Relaxed structures from a DFT study of the aqueous half-reaction [RuO2F3(H2O)]⁻ + 2 H⁺ + 2 e⁻ ⇌ [RuF3(OH)2(H2O)]⁻

They can include metastable forms and fragments. Learned potentials proposed many of the starting structures.

A dissolved species (3 F, 2 H, 3 O and 1 Ru atoms, charge -1, triplet), relaxed in B3LYP-D4 in a continuum of water:
9
pbc="F F F"
Ru -0.121 -0.725 -0.29
F -1.767 0.164 -0.87
F 1.508 -1.44 0.526
F -0.796 -0.532 1.533
O 0.732 -0.207 -1.681
O -0.724 -2.273 -0.657
O 0.585 1.334 0.464
H 0.019 1.649 1.189
H 0.564 2.03 -0.214

A dissolved species (3 F, 2 O and 1 Ru atoms, charge -1, triplet), relaxed in B3LYP-D4 in a continuum of water:
6
pbc="F F F"
Ru 0.041 -0.003 0.014
F -0.744 -0.567 1.709
F 0.532 0.583 -1.781
F -1.739 0.126 -0.594
O 0.906 1.259 0.747
O 1.003 -1.397 -0.095

A dissolved species (3 F, 2 O and 1 Ru atoms, charge -1, singlet), relaxed in B3LYP-D4 in a continuum of water:
6
pbc="F F F"
Ru 0.018 0.099 -0.008
F -0.306 -1.766 0.127
F 0.626 -0.203 -1.85
F -0.613 0.279 1.843
O 1.55 0.585 0.445
O -1.275 1.005 -0.556

A dissolved species (3 F, 2 H, 3 O and 1 Ru atoms, charge -1, singlet), relaxed in B3LYP-D4 in a continuum of water:
9
pbc="F F F"
Ru -0.377 -0.388 0.585
F -1.192 1.22 1.372
F 1.412 0.385 0.982
F 0.52 -1.946 -0.219
O -0.404 -1.158 2.082
O -1.673 -0.565 -0.461
O 0.294 0.92 -1.193
H 0.164 0.502 -2.061
H 1.255 1.031 -1.088

A dissolved species (3 F, 2 H, 3 O and 1 Ru atoms, charge -1, singlet), relaxed in B3LYP-D4 in a continuum of water:
9
pbc="F F F"
Ru 0.001 -0.139 0.238
F 1.694 -1.181 0.269
F 0.569 1.15 1.639
F 1.195 1.037 -0.783
O -0.409 -1.001 -1.381
O -0.644 -1.125 1.378
O -1.399 1.044 -0.174
H 0.327 -1.603 -1.606
H -1.334 1.819 0.419

A dissolved species (3 F, 2 H, 3 O and 1 Ru atoms, charge -1, singlet), relaxed in B3LYP-D4 in a continuum of water:
9
pbc="F F F"
Ru 0.243 -0.549 0.297
F 0.767 -2.07 1.325
F -1.327 -0.319 1.48
F 1.826 -0.822 -0.856
O 1.063 0.674 1.149
O -0.746 -1.305 -0.863
O -0.326 1.204 -0.922
H -0.243 2.027 -0.408
H -1.258 1.16 -1.203

A dissolved species (3 F, 2 H, 3 O and 1 Ru atoms, charge -1, singlet), relaxed in B3LYP-D4 in a continuum of water:
9
pbc="F F F"
Ru 0.199 -0.545 0.337
F 0.577 -2.047 1.454
F -1.185 0.033 1.629
F 1.594 -1.167 -0.921
O 1.284 0.589 0.995
O -1.008 -1.215 -0.657
O -0.205 1.181 -0.985
H -1.107 1.144 -1.35
H -0.149 2.027 -0.505

A dissolved species with 12 outer waters (3 F, 24 H, 14 O and 1 Ru atoms, charge -1, triplet), relaxed in B3LYP-D4 in a continuum of water:
42
pbc="F F F"
Ru 2.352 1.401 2.296
F 3.939 2.437 2.678
F 0.606 0.608 1.831
F 1.547 3.035 1.845
O 3.164 0.387 1.202
O 2.323 0.697 3.839
O -1.344 1.993 0.421
H -0.683 1.527 0.969
H -1.991 1.297 0.165
O -2.294 -1.953 1.37
H -2.311 -1.474 2.233
H -1.331 -2.034 1.162
O -3.009 -0.09 -0.416
H -2.81 -0.812 0.245
H -3.974 -0.014 -0.452
O -2.656 -0.326 -5.119
H -2.285 -1.121 -5.529
H -2.209 -0.267 -4.239
O 0.014 2.132 -1.997
H -0.435 2.169 -1.118
H 0.859 1.658 -1.826
O -2.179 -0.52 3.741
H -1.295 -0.783 4.096
H -2.813 -0.794 4.42
O 0.676 -1.662 -1.904
H 0.858 -2.39 -2.517
H -0.137 -1.2 -2.246
O -1.428 -0.134 -2.662
H -0.942 0.719 -2.531
H -2.059 -0.169 -1.903
O 0.329 -1.309 4.573
H 1.001 -0.641 4.343
H 0.413 -1.423 5.532
O 4.314 0.887 -3.463
H 3.997 1.578 -4.063
H 3.585 0.77 -2.809
O 2.286 0.534 -1.618
H 2.607 0.52 -0.699
H 1.798 -0.317 -1.735
O 0.416 -1.962 0.844
H 0.524 -1.898 -0.132
H 0.577 -1.056 1.175

A dissolved species with 12 outer waters (3 F, 26 H, 15 O and 1 Ru atoms, charge -1, triplet), relaxed in B3LYP-D4 in a continuum of water:
45
pbc="F F F"
Ru 1.855 0.037 2.044
F 1.138 -0.923 0.468
F 2.436 1.182 3.527
F 0.081 0.975 2.173
O 3.457 -0.354 1.617
O 1.351 -1.215 3.095
O 2.148 1.784 0.786
H 1.359 2.396 0.72
H 2.448 1.598 -0.15
O -2.34 -0.05 1.622
H -1.476 0.352 1.87
H -2.9 0.025 2.409
O -0.026 3.331 0.691
H -0.435 2.732 1.34
H -0.423 3.065 -0.175
O -3.398 -1.605 -6.114
H -3.813 -0.758 -5.896
H -3.38 -2.102 -5.26
O 0.372 0.055 -1.932
H 0.64 -0.239 -1.035
H -0.396 -0.524 -2.146
O -1.96 -1.466 -2
H -1.712 -1.909 -1.151
H -2.492 -0.687 -1.698
O -3.195 0.763 -0.921
H -2.95 0.545 0.007
H -2.523 1.421 -1.203
O -3.258 -3.054 -3.771
H -4.126 -3.27 -3.399
H -2.816 -2.488 -3.085
O -1.22 -2.366 0.522
H -0.313 -2.002 0.535
H -1.736 -1.671 0.989
O 4.687 0.234 4.711
H 4.702 0.516 5.638
H 3.892 0.664 4.327
O 2.879 1.292 -1.744
H 2.064 0.891 -2.109
H 3.007 2.111 -2.249
O 3.768 -2.397 4.379
H 2.896 -2.215 3.99
H 4.143 -1.5 4.531
O -1.017 2.369 -1.661
H -0.976 2.889 -2.478
H -0.444 1.571 -1.813

A dissolved species with 12 outer waters (3 F, 26 H, 15 O and 1 Ru atoms, charge -1, triplet), relaxed in B3LYP-D4 in a continuum of water:
45
pbc="F F F"
Ru -0.331 -2.391 -0.292
F -1.967 -1.374 -0.785
F 1.204 -3.341 0.417
F -1.262 -2.849 1.361
O 0.648 -1.478 -1.372
O -0.857 -3.744 -1.185
O 0.146 -0.749 1.121
H -0.643 -0.45 1.669
H 0.515 0.085 0.707
O 4.139 -2.394 1.463
H 3.428 -2.064 2.067
H 4.962 -2.021 1.813
O -1.285 2.546 1.071
H -1.36 3.5 1.222
H -0.342 2.373 0.835
O 2.043 -1.52 2.998
H 1.36 -1.25 2.34
H 2.229 -0.718 3.508
O -2.338 1.293 -1.175
H -2.012 1.777 -0.381
H -2.198 0.344 -0.965
O 3.508 -1.124 -0.9
H 3.716 -1.641 -0.083
H 2.552 -1.253 -1.049
O -3.97 -0.955 1.107
H -3.325 -1.279 0.447
H -4.44 -0.227 0.639
O -4.989 1.213 -0.346
H -4.099 1.32 -0.761
H -5.577 0.96 -1.075
O -1.895 0.233 2.497
H -2.699 -0.149 2.068
H -1.807 1.134 2.116
O 3.774 1.399 0.098
H 4.182 1.3 0.972
H 3.736 0.478 -0.273
O 1.059 1.557 0.127
H 2.047 1.592 0.185
H 0.848 1.511 -0.834
O 0.132 1.113 -2.457
H 0.284 0.162 -2.288
H -0.791 1.265 -2.142
O 0.43 1.727 -5.141
H 0.332 1.524 -4.181
H 0.914 2.566 -5.165
